Relaxed structures from a DFT study of Si2H6 adsorbed on Ni/Si-terminated NiSi(111) precovered with 1.9 acac per nm²

They can include metastable forms and reference structures, such as a clean host or a free molecule. Learned potentials proposed many of the starting structures, and made any amorphous part.

A slab (C15H27Ni56O6Si66), relaxed in rev-vdW-DF2 with the first 68 atoms held:
170
Lattice="12.7812 0 0 -2.3901 12.0786 0 0 0 27.5" pbc="T T F"
Si 12.391 1.375 6
Si 5.402 4.395 6
Si 11.195 7.415 6
Si 4.207 10.434 6
Ni 7.761 0.351 6.214
Ni 0.773 3.371 6.214
Ni 6.566 6.391 6.214
Ni -0.422 9.41 6.214
Si 2.795 2.331 6.349
Si 8.588 5.351 6.349
Si 1.6 8.37 6.349
Si 7.393 11.39 6.349
Si 8.068 2.721 6.425
Si 1.08 5.741 6.425
Si 6.873 8.76 6.425
Si -0.115 11.78 6.425
Ni 10.09 1.681 6.56
Ni 3.102 4.701 6.56
Ni 8.895 7.721 6.56
Ni 1.907 10.74 6.56
Si 5.46 0.657 6.774
Si 11.253 3.677 6.774
Si 4.265 6.697 6.774
Si 10.058 9.716 6.774
Ni 4.741 2.824 7.511
Ni 10.534 5.844 7.511
Ni 3.546 8.863 7.511
Ni 9.339 11.883 7.511
Ni 1.213 1.257 7.78
Ni 7.007 4.277 7.78
Ni 0.018 7.296 7.78
Ni 5.811 10.316 7.78
Si 7.483 0.404 8.517
Si 0.494 3.424 8.517
Si 6.288 6.443 8.517
Si -0.701 9.463 8.517
Ni 8.646 2.4 8.731
Ni 1.658 5.42 8.731
Ni 7.451 8.439 8.731
Ni 0.463 11.459 8.731
Si 10.668 1.36 8.866
Si 3.16 1.75 8.942
Si 3.68 4.379 8.866
Si 8.953 4.77 8.942
Si 9.473 7.399 8.866
Si 1.965 7.789 8.942
Si 2.485 10.419 8.866
Si 7.758 10.809 8.942
Ni 5.182 0.71 9.077
Ni 10.975 3.73 9.077
Ni 3.987 6.749 9.077
Ni 9.78 9.769 9.077
Si 6.345 2.706 9.291
Si -0.643 5.725 9.291
Si 5.15 8.745 9.291
Si -1.838 11.765 9.291
Ni -0.167 1.853 10.028
Ni 5.627 4.873 10.028
Ni -1.362 7.892 10.028
Ni 4.432 10.912 10.028
Ni 9.087 0.286 10.296
Ni 2.099 3.305 10.296
Ni 7.892 6.325 10.296
Ni 0.903 9.345 10.296
Si 8.368 2.453 11.033
Si 1.38 5.472 11.033
Si 7.173 8.492 11.033
Si 0.185 11.512 11.033
Ni 9.564 4.464 11.16
Ni 2.545 7.468 11.226
Ni 3.73 1.449 11.264
Ni 8.315 10.506 11.26
Si 5.754 0.384 11.375
Si 11.029 0.786 11.425
Si 11.587 3.419 11.382
Si 4.065 3.796 11.418
Si 4.593 6.436 11.385
Si 10.328 9.432 11.433
Si 9.84 6.824 11.458
Si 2.856 9.827 11.497
Ni 6.106 2.741 11.608
Ni -0.909 5.758 11.559
Ni 4.856 8.78 11.604
Ni -2.14 11.781 11.566
Si 7.27 4.726 11.749
Si 0.255 7.767 11.742
Si 1.419 1.734 11.827
Si 6.033 10.791 11.844
Ni 7.695 0.895 12.591
Ni 6.575 6.912 12.584
Ni 9.947 2.376 12.73
Ni 0.65 3.972 12.698
Ni -0.605 10.022 12.711
Ni 2.994 5.377 12.826
Ni 1.731 11.371 12.818
Ni 8.739 8.375 12.878
Si 9.355 4.46 13.467
Si 3.366 1.366 13.611
Ni 4.59 3.417 13.617
Si 2.169 7.407 13.588
Si 8.028 10.49 13.627
Ni 11.462 0.489 13.673
Ni 10.435 6.497 13.675
Si 5.54 8.475 13.842
Ni 3.389 9.498 13.846
Si 4.966 5.796 13.867
Ni -0.107 7.753 13.915
Si 3.637 11.937 13.871
Si 11.773 2.803 14.022
Ni 6.949 4.629 13.963
Ni 1.076 1.775 14.077
Si -0.312 5.535 14.132
Si 10.626 8.791 14.093
Ni 5.701 10.822 14.134
Si -1.647 11.617 14.102
Si 6.413 2.2 14.154
Si 2.435 3.69 14.211
Si 1.081 9.739 14.246
Si 9.254 0.875 14.303
Si 8.236 6.594 14.253
H 3.292 9.117 15.395
O 8.757 1.675 15.711
C 7.885 3.933 15.707
H 8.969 4.085 15.707
O -0.104 4.865 15.674
O -1.643 11.026 15.688
H 5.866 11.086 15.691
C 7.526 2.451 15.788
C -0.642 3.536 15.824
O 2.421 3.765 15.917
O 7.864 6.327 15.913
C 10.706 9.657 15.876
O 0.952 9.988 15.91
Si 4.417 10.204 15.948
C 7.14 5.105 16.005
C 0.401 2.47 16.127
H 8.632 10.25 16.161
C 1.766 2.613 16.295
H 3.564 1.456 16.518
H -0.028 1.56 16.558
C -1.042 8.831 16.577
C 0.3 8.99 16.614
H 3.541 11.227 16.613
H 5.384 6.137 16.68
C 9.406 9.653 16.668
H 5.25 4.372 16.777
H 10.45 4.437 16.816
H 1.946 7.619 16.77
H 9.025 8.628 16.799
C 5.939 5.215 16.899
C 2.613 1.635 17.046
H 10.544 2.658 17.038
C 11.129 3.585 16.96
H 6.735 0.952 17.121
C 6.829 2.044 17.081
H -1.44 7.981 17.138
H 2.096 0.677 17.19
H 5.822 2.474 17.158
H 6.653 8.303 17.312
C 1.218 8.133 17.423
Si 5.372 8.955 17.702
H 9.577 10.096 17.665
H 7.423 2.378 17.95
H 11.669 3.756 17.907
H 2.862 2.072 18.029
H 6.272 5.264 17.952
H 0.665 7.369 17.984
H 1.794 8.756 18.127
H 4.43 7.92 18.229
H 5.64 9.94 18.8

A slab (C15H27Ni56O6Si66), relaxed in rev-vdW-DF2 with the first 68 atoms held:
170
Lattice="12.7812 0 0 -2.3901 12.0786 0 0 0 27.5" pbc="T T F"
Si 12.391 1.375 6
Si 5.402 4.395 6
Si 11.195 7.415 6
Si 4.207 10.434 6
Ni 7.761 0.351 6.214
Ni 0.773 3.371 6.214
Ni 6.566 6.391 6.214
Ni -0.422 9.41 6.214
Si 2.795 2.331 6.349
Si 8.588 5.351 6.349
Si 1.6 8.37 6.349
Si 7.393 11.39 6.349
Si 8.068 2.721 6.425
Si 1.08 5.741 6.425
Si 6.873 8.76 6.425
Si -0.115 11.78 6.425
Ni 10.09 1.681 6.56
Ni 3.102 4.701 6.56
Ni 8.895 7.721 6.56
Ni 1.907 10.74 6.56
Si 5.46 0.657 6.774
Si 11.253 3.677 6.774
Si 4.265 6.697 6.774
Si 10.058 9.716 6.774
Ni 4.741 2.824 7.511
Ni 10.534 5.844 7.511
Ni 3.546 8.863 7.511
Ni 9.339 11.883 7.511
Ni 1.213 1.257 7.78
Ni 7.007 4.277 7.78
Ni 0.018 7.296 7.78
Ni 5.811 10.316 7.78
Si 7.483 0.404 8.517
Si 0.494 3.424 8.517
Si 6.288 6.443 8.517
Si -0.701 9.463 8.517
Ni 8.646 2.4 8.731
Ni 1.658 5.42 8.731
Ni 7.451 8.439 8.731
Ni 0.463 11.459 8.731
Si 10.668 1.36 8.866
Si 3.16 1.75 8.942
Si 3.68 4.379 8.866
Si 8.953 4.77 8.942
Si 9.473 7.399 8.866
Si 1.965 7.789 8.942
Si 2.485 10.419 8.866
Si 7.758 10.809 8.942
Ni 5.182 0.71 9.077
Ni 10.975 3.73 9.077
Ni 3.987 6.749 9.077
Ni 9.78 9.769 9.077
Si 6.345 2.706 9.291
Si -0.643 5.725 9.291
Si 5.15 8.745 9.291
Si -1.838 11.765 9.291
Ni -0.167 1.853 10.028
Ni 5.627 4.873 10.028
Ni -1.362 7.892 10.028
Ni 4.432 10.912 10.028
Ni 9.087 0.286 10.296
Ni 2.099 3.305 10.296
Ni 7.892 6.325 10.296
Ni 0.903 9.345 10.296
Si 8.368 2.453 11.033
Si 1.38 5.472 11.033
Si 7.173 8.492 11.033
Si 0.185 11.512 11.033
Ni 3.748 1.423 11.22
Ni 8.325 10.507 11.246
Ni 9.519 4.473 11.281
Ni 2.549 7.494 11.256
Si 5.767 0.374 11.403
Si 11.542 3.382 11.405
Si 4.047 3.773 11.444
Si 4.556 6.416 11.403
Si 9.834 6.844 11.38
Si 10.347 9.461 11.383
Si 2.86 9.829 11.424
Si 11.048 0.767 11.475
Ni -0.933 5.736 11.531
Ni 6.073 2.71 11.553
Ni 4.875 8.761 11.567
Ni -2.096 11.8 11.571
Si 1.459 1.724 11.763
Si 7.216 4.749 11.828
Si 0.271 7.728 11.816
Si 6.048 10.786 11.831
Ni 0.717 3.889 12.514
Ni -0.524 9.927 12.575
Ni 7.654 0.922 12.683
Ni 6.43 6.976 12.689
Ni 9.97 2.353 12.833
Ni 2.942 5.308 12.813
Ni 8.767 8.4 12.804
Ni 1.739 11.356 12.783
Ni 10.323 6.409 13.535
Si 3.433 1.325 13.613
Si 9.167 4.375 13.646
Si 2.251 7.385 13.647
Ni 3.344 9.46 13.648
Si 8.066 10.448 13.633
Ni 11.671 0.411 13.685
Ni 4.606 3.414 13.652
Ni 1.101 1.713 13.949
Si -0.557 5.277 13.874
Si 10.715 8.712 13.926
Si 11.913 2.802 14.018
Si 4.821 5.758 13.956
Ni -0.073 7.547 14.02
Si -1.353 11.563 14.016
Si 3.633 11.788 13.953
Si 6.692 2.513 14.094
Ni 6.89 4.759 14.086
Si 5.434 8.554 14.108
Ni 5.716 10.791 14.073
Si 9.457 0.645 14.209
Si 2.396 3.532 14.179
Si 8.197 6.732 14.201
Si 1.111 9.642 14.204
O 6.752 1.831 15.647
C 6.245 0.485 15.739
O 5.486 7.871 15.666
O 0.487 10.174 15.683
C -0.883 10.608 15.724
C 5.031 6.507 15.752
C 10.913 9.377 15.772
O 9.314 0.764 15.903
O 8.094 6.884 15.9
O -0.408 7.531 16.074
C 4.9 11.544 16.144
C 6.111 5.524 16.162
H 9.961 9.725 16.199
H 4.292 1.173 16.33
H 0.871 4.895 16.302
C 7.469 5.72 16.308
H 3.025 7.076 16.334
C 6.265 11.694 16.29
H 5.724 4.603 16.609
H 9.32 4.674 16.578
C -1.3 8.258 16.56
H 4.481 10.632 16.581
H 8.074 10.586 16.583
C 5.065 0.478 16.695
H 10.902 2.842 16.711
C 3.846 6.436 16.697
H 1.983 0.326 16.828
H 3.474 5.404 16.777
H 2.228 11.556 16.781
C -1.045 11.515 16.935
H -2.088 11.855 17.021
C 8.352 4.798 17.088
C 7.108 10.747 17.087
H 7.892 3.811 17.232
H 6.611 9.779 17.234
Si 0.904 4.178 17.616
H 5.392 0.82 17.692
H 2.101 3.281 17.658
H 4.141 6.785 17.702
H 9.893 7.68 17.826
C 10.955 7.966 17.93
H -0.757 10.991 17.863
Si 11.704 2.952 17.962
H 8.56 5.25 18.074
H 7.325 11.208 18.067
H -1.265 7.149 18.401
H 12.01 1.577 18.463
H 10.983 8.867 18.561
H 1.063 5.2 18.7
H 10.873 3.642 19

A slab (C15H27Ni56O6Si66), relaxed in rev-vdW-DF2 with the first 68 atoms held:
170
Lattice="12.7812 0 0 -2.3901 12.0786 0 0 0 27.5" pbc="T T F"
Si 12.391 1.375 6
Si 5.402 4.395 6
Si 11.195 7.415 6
Si 4.207 10.434 6
Ni 7.761 0.351 6.214
Ni 0.773 3.371 6.214
Ni 6.566 6.391 6.214
Ni -0.422 9.41 6.214
Si 2.795 2.331 6.349
Si 8.588 5.351 6.349
Si 1.6 8.37 6.349
Si 7.393 11.39 6.349
Si 8.068 2.721 6.425
Si 1.08 5.741 6.425
Si 6.873 8.76 6.425
Si -0.115 11.78 6.425
Ni 10.09 1.681 6.56
Ni 3.102 4.701 6.56
Ni 8.895 7.721 6.56
Ni 1.907 10.74 6.56
Si 5.46 0.657 6.774
Si 11.253 3.677 6.774
Si 4.265 6.697 6.774
Si 10.058 9.716 6.774
Ni 4.741 2.824 7.511
Ni 10.534 5.844 7.511
Ni 3.546 8.863 7.511
Ni 9.339 11.883 7.511
Ni 1.213 1.257 7.78
Ni 7.007 4.277 7.78
Ni 0.018 7.296 7.78
Ni 5.811 10.316 7.78
Si 7.483 0.404 8.517
Si 0.494 3.424 8.517
Si 6.288 6.443 8.517
Si -0.701 9.463 8.517
Ni 8.646 2.4 8.731
Ni 1.658 5.42 8.731
Ni 7.451 8.439 8.731
Ni 0.463 11.459 8.731
Si 10.668 1.36 8.866
Si 3.16 1.75 8.942
Si 3.68 4.379 8.866
Si 8.953 4.77 8.942
Si 9.473 7.399 8.866
Si 1.965 7.789 8.942
Si 2.485 10.419 8.866
Si 7.758 10.809 8.942
Ni 5.182 0.71 9.077
Ni 10.975 3.73 9.077
Ni 3.987 6.749 9.077
Ni 9.78 9.769 9.077
Si 6.345 2.706 9.291
Si -0.643 5.725 9.291
Si 5.15 8.745 9.291
Si -1.838 11.765 9.291
Ni -0.167 1.853 10.028
Ni 5.627 4.873 10.028
Ni -1.362 7.892 10.028
Ni 4.432 10.912 10.028
Ni 9.087 0.286 10.296
Ni 2.099 3.305 10.296
Ni 7.892 6.325 10.296
Ni 0.903 9.345 10.296
Si 8.368 2.453 11.033
Si 1.38 5.472 11.033
Si 7.173 8.492 11.033
Si 0.185 11.512 11.033
Ni 3.748 1.423 11.219
Ni 8.325 10.507 11.248
Ni 9.52 4.472 11.277
Ni 2.549 7.494 11.256
Si 5.766 0.373 11.403
Si 11.543 3.381 11.408
Si 4.047 3.774 11.443
Si 4.557 6.417 11.403
Si 9.834 6.844 11.38
Si 10.347 9.461 11.384
Si 2.86 9.828 11.425
Si 11.048 0.767 11.474
Ni -0.932 5.736 11.531
Ni 6.072 2.71 11.553
Ni 4.875 8.762 11.567
Ni -2.096 11.8 11.571
Si 1.46 1.724 11.761
Si 7.216 4.749 11.827
Si 0.271 7.728 11.817
Si 6.048 10.785 11.832
Ni 0.715 3.89 12.516
Ni -0.523 9.927 12.576
Ni 7.653 0.921 12.681
Ni 6.431 6.976 12.689
Ni 9.969 2.353 12.831
Ni 2.942 5.308 12.813
Ni 8.768 8.4 12.805
Ni 1.74 11.356 12.783
Ni 10.326 6.411 13.535
Si 3.431 1.325 13.612
Ni 4.605 3.415 13.65
Si 9.168 4.376 13.64
Si 2.253 7.386 13.649
Si 8.065 10.448 13.635
Ni 11.669 0.411 13.684
Ni 3.345 9.459 13.651
Ni 1.099 1.712 13.945
Si -0.555 5.278 13.878
Si 10.716 8.713 13.927
Si 11.91 2.803 14.03
Si 4.821 5.758 13.955
Ni -0.071 7.549 14.022
Si -1.355 11.563 14.016
Si 3.633 11.787 13.953
Si 6.691 2.513 14.09
Ni 6.891 4.759 14.085
Si 5.435 8.552 14.113
Ni 5.716 10.79 14.073
Si 9.455 0.646 14.207
Si 2.394 3.533 14.18
Si 8.2 6.73 14.2
Si 1.111 9.643 14.206
O 6.745 1.835 15.643
C 6.241 0.488 15.739
O 5.496 7.864 15.669
O 0.486 10.178 15.684
C -0.885 10.611 15.724
C 5.037 6.501 15.752
C 10.913 9.379 15.773
O 9.309 0.777 15.899
O 8.102 6.864 15.9
O -0.405 7.536 16.075
C 4.9 11.552 16.149
C 6.114 5.51 16.153
H 9.961 9.725 16.2
H 4.287 1.174 16.325
C 7.475 5.693 16.292
H 3.036 7.079 16.341
C 6.263 11.707 16.294
H 0.787 4.829 16.422
H 9.326 4.634 16.55
H 5.723 4.588 16.594
C -1.298 8.26 16.561
H 4.483 10.64 16.588
H 8.076 10.607 16.59
C 5.061 0.482 16.693
C 3.852 6.431 16.698
H 1.98 0.331 16.825
H 3.473 5.4 16.769
H 2.226 11.559 16.782
C -1.047 11.519 16.936
H -2.09 11.856 17.022
H 11.522 1.834 17.122
C 8.357 4.759 17.06
C 7.11 10.766 17.094
H 7.891 3.773 17.196
H 6.616 9.797 17.245
H 2.22 3.246 17.608
H 5.386 0.827 17.69
Si 0.983 4.082 17.705
H 4.149 6.768 17.706
H 9.895 7.673 17.823
C 10.955 7.965 17.93
H -0.755 10.997 17.863
H 8.568 5.201 18.05
H 7.326 11.231 18.072
Si 11.915 2.741 18.237
H -1.262 7.151 18.401
H 10.751 3.61 18.592
H 10.977 8.866 18.562
H 1.19 5.082 18.802
H 12.249 1.914 19.44

A slab (C15H27Ni56O6Si66), relaxed in rev-vdW-DF2 with the first 68 atoms held:
170
Lattice="12.7812 0 0 -2.3901 12.0786 0 0 0 27.5" pbc="T T F"
Si 12.391 1.375 6
Si 5.402 4.395 6
Si 11.195 7.415 6
Si 4.207 10.434 6
Ni 7.761 0.351 6.214
Ni 0.773 3.371 6.214
Ni 6.566 6.391 6.214
Ni -0.422 9.41 6.214
Si 2.795 2.331 6.349
Si 8.588 5.351 6.349
Si 1.6 8.37 6.349
Si 7.393 11.39 6.349
Si 8.068 2.721 6.425
Si 1.08 5.741 6.425
Si 6.873 8.76 6.425
Si -0.115 11.78 6.425
Ni 10.09 1.681 6.56
Ni 3.102 4.701 6.56
Ni 8.895 7.721 6.56
Ni 1.907 10.74 6.56
Si 5.46 0.657 6.774
Si 11.253 3.677 6.774
Si 4.265 6.697 6.774
Si 10.058 9.716 6.774
Ni 4.741 2.824 7.511
Ni 10.534 5.844 7.511
Ni 3.546 8.863 7.511
Ni 9.339 11.883 7.511
Ni 1.213 1.257 7.78
Ni 7.007 4.277 7.78
Ni 0.018 7.296 7.78
Ni 5.811 10.316 7.78
Si 7.483 0.404 8.517
Si 0.494 3.424 8.517
Si 6.288 6.443 8.517
Si -0.701 9.463 8.517
Ni 8.646 2.4 8.731
Ni 1.658 5.42 8.731
Ni 7.451 8.439 8.731
Ni 0.463 11.459 8.731
Si 10.668 1.36 8.866
Si 3.16 1.75 8.942
Si 3.68 4.379 8.866
Si 8.953 4.77 8.942
Si 9.473 7.399 8.866
Si 1.965 7.789 8.942
Si 2.485 10.419 8.866
Si 7.758 10.809 8.942
Ni 5.182 0.71 9.077
Ni 10.975 3.73 9.077
Ni 3.987 6.749 9.077
Ni 9.78 9.769 9.077
Si 6.345 2.706 9.291
Si -0.643 5.725 9.291
Si 5.15 8.745 9.291
Si -1.838 11.765 9.291
Ni -0.167 1.853 10.028
Ni 5.627 4.873 10.028
Ni -1.362 7.892 10.028
Ni 4.432 10.912 10.028
Ni 9.087 0.286 10.296
Ni 2.099 3.305 10.296
Ni 7.892 6.325 10.296
Ni 0.903 9.345 10.296
Si 8.368 2.453 11.033
Si 1.38 5.472 11.033
Si 7.173 8.492 11.033
Si 0.185 11.512 11.033
Ni 3.747 1.423 11.22
Ni 8.325 10.507 11.246
Ni 9.521 4.471 11.276
Ni 2.548 7.494 11.261
Si 5.766 0.373 11.404
Si 11.545 3.38 11.411
Si 4.047 3.774 11.444
Si 4.556 6.417 11.403
Si 9.834 6.843 11.379
Si 10.347 9.461 11.383
Si 2.86 9.829 11.425
Si 11.049 0.767 11.474
Ni -0.934 5.735 11.528
Ni 6.072 2.709 11.553
Ni 4.875 8.761 11.567
Ni -2.096 11.799 11.571
Si 1.458 1.725 11.761
Si 7.218 4.748 11.825
Si 0.27 7.727 11.821
Si 6.048 10.785 11.831
Ni 0.717 3.892 12.521
Ni -0.521 9.926 12.573
Ni 7.654 0.921 12.681
Ni 6.433 6.974 12.687
Ni 9.97 2.352 12.83
Ni 2.943 5.309 12.814
Ni 8.766 8.399 12.804
Ni 1.738 11.354 12.786
Ni 10.327 6.413 13.533
Si 3.431 1.325 13.611
Si 9.172 4.376 13.639
Si 8.064 10.449 13.631
Ni 11.672 0.412 13.683
Ni 4.607 3.413 13.651
Si 2.247 7.382 13.655
Ni 3.345 9.455 13.65
Ni 1.099 1.717 13.944
Si -0.556 5.282 13.869
Si 10.715 8.717 13.919
Si 11.906 2.803 14.035
Si 4.825 5.756 13.952
Ni -0.078 7.549 14.029
Si -1.343 11.57 14.007
Si 3.634 11.784 13.952
Si 6.693 2.51 14.089
Ni 6.895 4.756 14.084
Si 5.44 8.553 14.109
Ni 5.718 10.791 14.073
Si 9.459 0.647 14.209
Si 2.398 3.537 14.186
Si 8.202 6.727 14.2
Si 1.112 9.64 14.208
O 6.748 1.832 15.643
C 6.245 0.484 15.737
C 5.047 6.5 15.748
O 5.508 7.862 15.664
O 0.481 10.171 15.685
C -0.884 10.619 15.717
C 10.899 9.401 15.758
O 9.318 0.773 15.903
O 8.111 6.855 15.902
O -0.455 7.538 16.106
C 4.905 11.549 16.145
H 1.064 4.865 16.159
C 6.121 5.506 16.15
H 9.945 9.766 16.164
H 4.291 1.165 16.328
C 7.482 5.687 16.296
H 3.054 7.089 16.342
C 6.269 11.704 16.294
H 5.726 4.585 16.592
H 9.325 4.611 16.56
C -1.353 8.276 16.563
H 4.489 10.637 16.583
H 8.076 10.594 16.59
C 5.067 0.474 16.694
C 3.867 6.437 16.699
H 1.998 0.33 16.824
H 3.481 5.408 16.775
H 2.233 11.55 16.781
C -1.044 11.529 16.927
H -2.082 11.887 17.003
C 8.357 4.75 17.069
C 7.11 10.758 17.093
H 7.881 3.771 17.211
H 6.611 9.791 17.241
H 11.667 4.738 17.273
Si 0.356 4.545 17.442
H 5.393 0.818 17.691
H 4.173 6.778 17.703
H 0.61 3.107 17.769
H 9.758 7.82 17.775
C 10.838 8.005 17.912
H -0.771 11.001 17.857
H 8.573 5.198 18.056
H 7.327 11.219 18.072
H 11.303 7.136 18.389
H 10.933 8.892 18.559
H 1.314 7.319 18.768
Si 1.176 5.892 19.187
H 2.51 5.399 19.647
H 0.239 5.837 20.353

A slab (C15H27Ni56O6Si66), relaxed in rev-vdW-DF2 with the first 68 atoms held:
170
Lattice="12.7812 0 0 -2.3901 12.0786 0 0 0 27.5" pbc="T T F"
Si 12.391 1.375 6
Si 5.402 4.395 6
Si 11.195 7.415 6
Si 4.207 10.434 6
Ni 7.761 0.351 6.214
Ni 0.773 3.371 6.214
Ni 6.566 6.391 6.214
Ni -0.422 9.41 6.214
Si 2.795 2.331 6.349
Si 8.588 5.351 6.349
Si 1.6 8.37 6.349
Si 7.393 11.39 6.349
Si 8.068 2.721 6.425
Si 1.08 5.741 6.425
Si 6.873 8.76 6.425
Si -0.115 11.78 6.425
Ni 10.09 1.681 6.56
Ni 3.102 4.701 6.56
Ni 8.895 7.721 6.56
Ni 1.907 10.74 6.56
Si 5.46 0.657 6.774
Si 11.253 3.677 6.774
Si 4.265 6.697 6.774
Si 10.058 9.716 6.774
Ni 4.741 2.824 7.511
Ni 10.534 5.844 7.511
Ni 3.546 8.863 7.511
Ni 9.339 11.883 7.511
Ni 1.213 1.257 7.78
Ni 7.007 4.277 7.78
Ni 0.018 7.296 7.78
Ni 5.811 10.316 7.78
Si 7.483 0.404 8.517
Si 0.494 3.424 8.517
Si 6.288 6.443 8.517
Si -0.701 9.463 8.517
Ni 8.646 2.4 8.731
Ni 1.658 5.42 8.731
Ni 7.451 8.439 8.731
Ni 0.463 11.459 8.731
Si 10.668 1.36 8.866
Si 3.16 1.75 8.942
Si 3.68 4.379 8.866
Si 8.953 4.77 8.942
Si 9.473 7.399 8.866
Si 1.965 7.789 8.942
Si 2.485 10.419 8.866
Si 7.758 10.809 8.942
Ni 5.182 0.71 9.077
Ni 10.975 3.73 9.077
Ni 3.987 6.749 9.077
Ni 9.78 9.769 9.077
Si 6.345 2.706 9.291
Si -0.643 5.725 9.291
Si 5.15 8.745 9.291
Si -1.838 11.765 9.291
Ni -0.167 1.853 10.028
Ni 5.627 4.873 10.028
Ni -1.362 7.892 10.028
Ni 4.432 10.912 10.028
Ni 9.087 0.286 10.296
Ni 2.099 3.305 10.296
Ni 7.892 6.325 10.296
Ni 0.903 9.345 10.296
Si 8.368 2.453 11.033
Si 1.38 5.472 11.033
Si 7.173 8.492 11.033
Si 0.185 11.512 11.033
Ni 3.748 1.423 11.217
Ni 8.325 10.507 11.248
Ni 9.519 4.471 11.276
Ni 2.549 7.494 11.257
Si 5.768 0.375 11.401
Si 11.544 3.38 11.411
Si 4.046 3.773 11.445
Si 4.558 6.418 11.403
Si 9.833 6.843 11.384
Si 10.345 9.459 11.386
Si 2.861 9.829 11.423
Si 11.048 0.768 11.474
Ni -0.934 5.735 11.529
Ni 6.073 2.711 11.553
Ni 4.876 8.761 11.566
Ni -2.096 11.799 11.57
Si 1.459 1.726 11.76
Si 7.217 4.75 11.827
Si 0.27 7.726 11.82
Si 6.049 10.785 11.832
Ni 0.716 3.892 12.519
Ni -0.521 9.925 12.569
Ni 7.654 0.922 12.681
Ni 6.432 6.976 12.693
Ni 9.969 2.354 12.83
Ni 2.941 5.308 12.811
Ni 8.767 8.398 12.812
Ni 1.741 11.359 12.779
Ni 10.327 6.415 13.541
Si 3.429 1.33 13.607
Si 9.17 4.378 13.641
Si 2.253 7.386 13.649
Ni 3.348 9.46 13.647
Si 8.065 10.45 13.635
Ni 11.67 0.415 13.683
Ni 4.604 3.415 13.65
Ni 1.099 1.719 13.942
Si -0.551 5.286 13.872
Si 10.719 8.715 13.927
Si 11.907 2.807 14.036
Si 4.819 5.759 13.953
Ni -0.069 7.554 14.03
Si -1.346 11.573 13.998
Si 3.633 11.787 13.952
Si 6.69 2.512 14.088
Ni 6.888 4.757 14.084
Si 5.436 8.552 14.117
Ni 5.717 10.79 14.075
Si 9.457 0.648 14.207
Si 2.394 3.54 14.197
Si 8.2 6.724 14.21
Si 1.117 9.647 14.198
O 6.744 1.834 15.642
C 6.243 0.486 15.738
O 5.488 7.861 15.672
O 0.495 10.197 15.67
C -0.873 10.633 15.707
C 5.022 6.5 15.752
C 10.918 9.403 15.759
O 9.311 0.78 15.899
O 8.098 6.841 15.912
O -0.383 7.584 16.097
C 4.903 11.552 16.146
C 6.093 5.505 16.156
H 9.968 9.756 16.185
H 4.287 1.167 16.328
C 7.457 5.675 16.297
H 3.027 7.1 16.334
C 6.267 11.71 16.294
H 0.988 4.443 16.52
H 5.695 4.583 16.591
H 9.282 4.569 16.556
C -1.275 8.316 16.574
H 4.489 10.64 16.586
H 8.08 10.61 16.592
C 5.065 0.477 16.695
H 3.426 5.41 16.748
C 3.829 6.433 16.69
H 1.978 0.367 16.79
H 2.232 11.554 16.785
C -1.033 11.545 16.912
H 11.483 5.157 17.022
H -2.08 11.868 17.008
C 8.32 4.726 17.069
C 7.113 10.768 17.094
H 7.828 3.756 17.216
H 6.619 9.799 17.244
H 11.5 1.567 17.446
Si -0.065 4.537 17.582
H 5.391 0.825 17.69
H 4.124 6.757 17.703
H -0.724 11.037 17.841
H 9.984 7.686 17.89
C 11.01 8.09 17.968
H 8.549 5.174 18.053
H 7.327 11.233 18.073
Si 12.141 2.445 18.468
H -1.137 7.38 18.509
H 10.935 9.041 18.515
H 0.45 5.411 18.685
H 0.553 1.746 19.038
H 11.163 2.663 19.581
